Relaxed structures: Ibam Ba2ZnAs2(010) on F-43m AlAs(110)

3 cells of Ba2ZnAs2(010) on 6 of AlAs(110), with [100] along [1-1-2]; the film is strained by +0.9% and +0.0% in the plane and −0.2% along its normal. The learned potential PET-MAD placed the film on the substrate, for up to three pairs of terminations. DFT then relaxed up to 6 Å on each side of the interface, with the rest of the substrate held and the rest of the film rigid, and the same atoms of each slab alone.

The interface (54 Al, 102 As, 48 Ba and 24 Zn atoms), relaxed in r2SCAN+rVV10:
228
Lattice="4.0073 5.6672 0 -16.0292 11.3344 0 0 0 56" pbc="T T F"
As -2.008 4.08 6.54
As 2 4.08 6.54
As -10.022 9.747 6.54
As -6.015 9.747 6.54
As -2.008 9.747 6.54
As -10.022 15.415 6.54
Al -4.011 5.238 7.22
Al -0.003 5.238 7.22
Al -12.025 10.905 7.22
Al -8.018 10.905 7.22
Al -4.011 10.905 7.22
Al -12.025 16.573 7.22
Al -2.003 2.849 8.662
Al 2.004 2.849 8.662
Al -10.018 8.516 8.662
Al -6.01 8.516 8.662
Al -2.003 8.516 8.662
Al -10.018 14.183 8.662
As -0.001 1.425 8.775
As -8.015 7.093 8.775
As -4.008 7.093 8.775
As -0.001 7.093 8.775
As -12.023 12.76 8.775
As -8.015 12.76 8.775
As -2.003 4.222 10.739
As 2.005 4.222 10.739
As -10.017 9.889 10.739
As -6.01 9.889 10.739
As -2.003 9.889 10.739
As -10.017 15.556 10.739
Al -4.006 5.652 10.778
Al 0.001 5.652 10.778
Al -12.02 11.32 10.778
Al -8.013 11.32 10.778
Al -4.006 11.32 10.778
Al -12.02 16.987 10.778
As 0 1.417 12.761
Al -2.004 2.834 12.761
Al 2.004 2.834 12.761
As -8.015 7.084 12.761
As -4.007 7.084 12.761
As 0 7.084 12.761
Al -10.018 8.501 12.761
Al -6.011 8.501 12.761
Al -2.004 8.501 12.761
As -12.022 12.751 12.761
As -8.015 12.751 12.761
Al -10.018 14.168 12.761
Al 0 0 14.765
As -6.011 4.25 14.765
As -2.004 4.25 14.765
As 2.004 4.25 14.765
Al -8.015 5.667 14.765
Al -4.007 5.667 14.765
Al 0 5.667 14.765
As -14.026 9.918 14.765
As -10.018 9.918 14.765
As -6.011 9.918 14.765
Al -12.022 11.334 14.765
Al -8.015 11.334 14.765
As 0 1.417 16.769
Al -2.004 2.834 16.769
Al 2.004 2.834 16.769
As -8.015 7.084 16.769
As -4.007 7.084 16.769
As 0 7.084 16.769
Al -10.018 8.501 16.769
Al -6.011 8.501 16.769
Al -2.004 8.501 16.769
As -12.022 12.751 16.769
As -8.015 12.751 16.769
Al -10.018 14.168 16.769
As -2.021 4.3 18.732
Al 0.007 5.673 18.737
Al -12.005 11.284 18.719
Al -7.995 11.284 18.735
Al -12.005 16.981 18.711
As 2.014 4.24 18.778
As -6.023 4.273 18.757
As -10.006 9.854 18.81
As -5.983 9.884 18.815
As -10.016 15.548 18.771
Al -8.012 5.712 18.872
Al -4.035 5.732 18.875
As 0 1.49 20.644
Al -1.991 2.917 20.735
As 0.004 7.196 20.669
As -12.053 12.713 20.724
As -8.053 12.736 20.749
Al -2.07 8.546 20.772
Al -10.068 14.133 20.786
Al -14.009 14.172 20.804
Al -9.988 8.425 20.854
Al -5.975 8.491 20.88
As -7.969 7.029 21.021
As -3.988 7.03 21.009
Al 0.044 5.333 22.14
Al -12.001 16.63 22.11
Al -12.088 10.793 22.169
Al -8.113 10.836 22.235
As -1.865 4.095 22.834
As -1.891 9.764 22.812
As 2.037 4.177 22.869
As -6.024 9.937 22.885
As -10.104 15.378 22.898
As -10.115 9.695 22.996
Al -3.881 5.466 23.132
Al -3.838 11.126 23.143
Ba -6.624 12.547 25.405
Ba -1.162 8.243 25.505
Ba -0.203 3.91 25.614
As -3.438 5.727 25.639
Ba -5.686 8.273 25.595
As -7.678 5.464 25.765
Ba -10.957 11.757 25.774
Ba -11.977 15.835 25.752
As 1.748 6.891 26.192
As -14.012 12.982 26.219
As -8.656 9.531 26.261
As -8.921 14.573 26.273
Zn -5.472 5.45 27.163
Zn -8.163 7.396 27.486
Zn -0.121 1.445 27.641
Zn -13.476 10.962 27.637
Zn -2.778 3.15 27.652
Zn -10.78 9.164 27.676
As -0.995 9.037 28.746
As -5.948 7.429 28.845
As -0.725 3.608 28.977
As -6.188 12.715 28.981
As -11.339 11.224 29.079
As -11.644 16.407 29.067
Ba -2.967 6.109 29.196
Ba -3.956 10.336 29.29
Ba 1.299 6.234 29.439
Ba -8.165 9.991 29.41
Ba -13.565 13.633 29.418
Ba -9.345 13.953 29.437
Ba -0.659 3.616 32.356
Ba -6.002 7.394 32.356
Ba -0.89 8.966 32.357
Ba -11.345 11.173 32.356
Ba -6.233 12.744 32.357
Ba -11.576 16.522 32.357
As -2.905 6.094 32.775
As 1.356 6.489 32.772
As -8.248 9.872 32.775
As -3.988 10.267 32.772
As -13.591 13.65 32.775
As -9.331 14.045 32.772
Zn 1.897 4.404 34.215
Zn -0.771 6.29 34.221
Zn -3.446 8.182 34.215
Zn -6.114 10.068 34.221
Zn -8.789 11.96 34.215
Zn -11.457 13.846 34.221
As -0.233 4.204 35.664
As -5.577 7.982 35.664
As -1.314 8.377 35.663
As -10.92 11.76 35.664
As -6.657 12.155 35.663
As -12 15.933 35.663
Ba -3.329 5.506 36.08
Ba 1.783 7.076 36.081
Ba -8.672 9.284 36.08
Ba -3.56 10.854 36.081
Ba -14.015 13.062 36.08
Ba -8.904 14.633 36.081
Ba -0.222 4.243 39.063
Ba -5.566 8.021 39.063
Ba -1.327 8.339 39.062
Ba -10.909 11.799 39.063
Ba -6.67 12.117 39.062
Ba -12.013 15.895 39.062
As -3.32 5.545 39.479
As 1.77 7.039 39.481
As -8.663 9.323 39.479
As -3.573 10.817 39.481
As -14.006 13.101 39.479
As -8.916 14.595 39.481
Zn -0.103 1.567 40.928
Zn -2.778 3.459 40.922
Zn -5.446 5.345 40.928
Zn -8.121 7.237 40.922
Zn -10.79 9.123 40.928
Zn -13.464 11.015 40.922
As -0.646 3.654 42.37
As -5.989 7.432 42.37
As -0.901 8.926 42.37
As -11.332 11.21 42.37
As -6.245 12.704 42.37
As -11.588 16.483 42.37
Ba -2.893 6.132 42.788
Ba 1.346 6.451 42.787
Ba -8.236 9.91 42.788
Ba -3.997 10.229 42.787
Ba -13.579 13.688 42.788
Ba -9.34 14.007 42.787
Ba -0.679 3.612 45.733
Ba -6.022 7.39 45.733
Ba -0.879 8.984 45.734
Ba -11.365 11.168 45.733
Ba -6.223 12.762 45.734
Ba -11.566 16.54 45.734
As -2.927 6.093 46.181
As 1.372 6.499 46.178
As -8.27 9.871 46.181
As -3.971 10.277 46.178
As -13.613 13.649 46.181
As -9.314 14.055 46.178
Zn 1.895 4.409 47.558
Zn -0.775 6.298 47.557
Zn -3.448 8.187 47.558
Zn -6.118 10.076 47.557
Zn -8.791 11.965 47.558
Zn -11.461 13.854 47.557
As -0.246 4.216 49.012
As -5.589 7.994 49.012
As -1.308 8.378 49.014
As -10.932 11.772 49.012
As -6.651 12.156 49.014
As -11.994 15.934 49.014
Ba -3.259 5.62 49.46
Ba 1.707 6.974 49.461
Ba -8.602 9.399 49.46
Ba -3.636 10.752 49.461
Ba -13.945 13.177 49.46
Ba -8.98 14.53 49.461

The strained slab of Ibam Ba2ZnAs2(010) alone (48 As, 48 Ba and 24 Zn atoms), relaxed in r2SCAN+rVV10:
120
Lattice="4.0073 5.6672 0 -16.0292 11.3344 0 0 0 38.4" pbc="T T F"
Ba -0.279 4.157 7.338
Ba -5.622 7.935 7.338
Ba -1.266 8.428 7.338
Ba -10.966 11.713 7.338
Ba -6.61 12.206 7.338
Ba -11.953 15.984 7.338
As -3.293 5.561 7.741
As 1.748 7.024 7.741
As -8.636 9.339 7.741
As -3.595 10.802 7.741
As -13.979 13.117 7.741
As -8.938 14.58 7.741
Zn -0.104 1.57 9.184
Zn -2.776 3.459 9.185
Zn -5.448 5.348 9.184
Zn -8.119 7.237 9.185
Zn -10.791 9.126 9.184
Zn -13.463 11.015 9.185
As -0.632 3.657 10.595
As -5.975 7.435 10.595
As -0.913 8.928 10.596
As -11.318 11.213 10.595
As -6.256 12.706 10.596
As -11.599 16.485 10.596
Ba -2.879 6.145 10.998
Ba 1.335 6.438 10.997
Ba -8.223 9.923 10.998
Ba -4.008 10.216 10.997
Ba -13.566 13.701 10.998
Ba -9.351 13.994 10.997
Ba -0.656 3.612 13.984
Ba -5.999 7.391 13.984
Ba -0.888 8.962 13.985
Ba -11.343 11.169 13.984
Ba -6.231 12.74 13.985
Ba -11.574 16.518 13.985
As -2.902 6.09 14.403
As 1.358 6.485 14.4
As -8.245 9.868 14.403
As -3.985 10.263 14.4
As -13.589 13.647 14.403
As -9.328 14.041 14.4
Zn 1.9 4.4 15.843
Zn -0.769 6.286 15.849
Zn -3.443 8.178 15.843
Zn -6.112 10.064 15.849
Zn -8.786 11.956 15.843
Zn -11.455 13.842 15.849
As -0.231 4.2 17.292
As -5.574 7.978 17.292
As -1.312 8.373 17.291
As -10.917 11.756 17.292
As -6.655 12.151 17.291
As -11.998 15.929 17.291
Ba -3.327 5.502 17.708
Ba 1.785 7.072 17.709
Ba -8.67 9.28 17.708
Ba -3.558 10.851 17.709
Ba -14.013 13.059 17.708
Ba -8.901 14.629 17.709
Ba -0.22 4.239 20.691
Ba -5.563 8.017 20.691
Ba -1.324 8.335 20.69
Ba -10.906 11.796 20.691
Ba -6.667 12.113 20.69
Ba -12.01 15.891 20.69
As -3.317 5.541 21.107
As 1.773 7.035 21.11
As -8.66 9.319 21.107
As -3.57 10.813 21.11
As -14.003 13.097 21.107
As -8.913 14.591 21.11
Zn -2.775 3.455 22.55
Zn -8.118 7.233 22.55
Zn -13.461 11.011 22.55
Zn -0.101 1.563 22.556
Zn -5.444 5.341 22.556
Zn -10.787 9.119 22.556
As -0.644 3.65 23.997
As -5.987 7.428 23.997
As -0.899 8.922 23.998
As -11.33 11.207 23.997
As -6.242 12.701 23.998
As -11.585 16.479 23.998
Ba -2.89 6.128 24.416
Ba 1.349 6.447 24.415
Ba -8.233 9.906 24.416
Ba -3.995 10.225 24.415
Ba -13.576 13.684 24.416
Ba -9.338 14.003 24.415
Ba -0.676 3.608 27.361
Ba -6.02 7.386 27.361
Ba -0.877 8.98 27.363
Ba -11.363 11.165 27.361
Ba -6.22 12.758 27.363
Ba -11.563 16.536 27.363
As -2.924 6.089 27.809
As 1.375 6.495 27.806
As -8.267 9.867 27.809
As -3.968 10.273 27.806
As -13.61 13.646 27.809
As -9.311 14.051 27.806
Zn 1.897 4.405 29.186
Zn -0.772 6.294 29.185
Zn -3.446 8.183 29.186
Zn -6.115 10.072 29.185
Zn -8.789 11.961 29.186
Zn -11.458 13.851 29.185
As -0.243 4.212 30.64
As -5.587 7.99 30.64
As -1.306 8.374 30.642
As -10.93 11.768 30.64
As -6.649 12.152 30.642
As -11.992 15.93 30.642
Ba -3.256 5.616 31.088
Ba 1.709 6.97 31.089
Ba -8.599 9.395 31.088
Ba -3.634 10.748 31.089
Ba -13.942 13.173 31.088
Ba -8.977 14.526 31.089
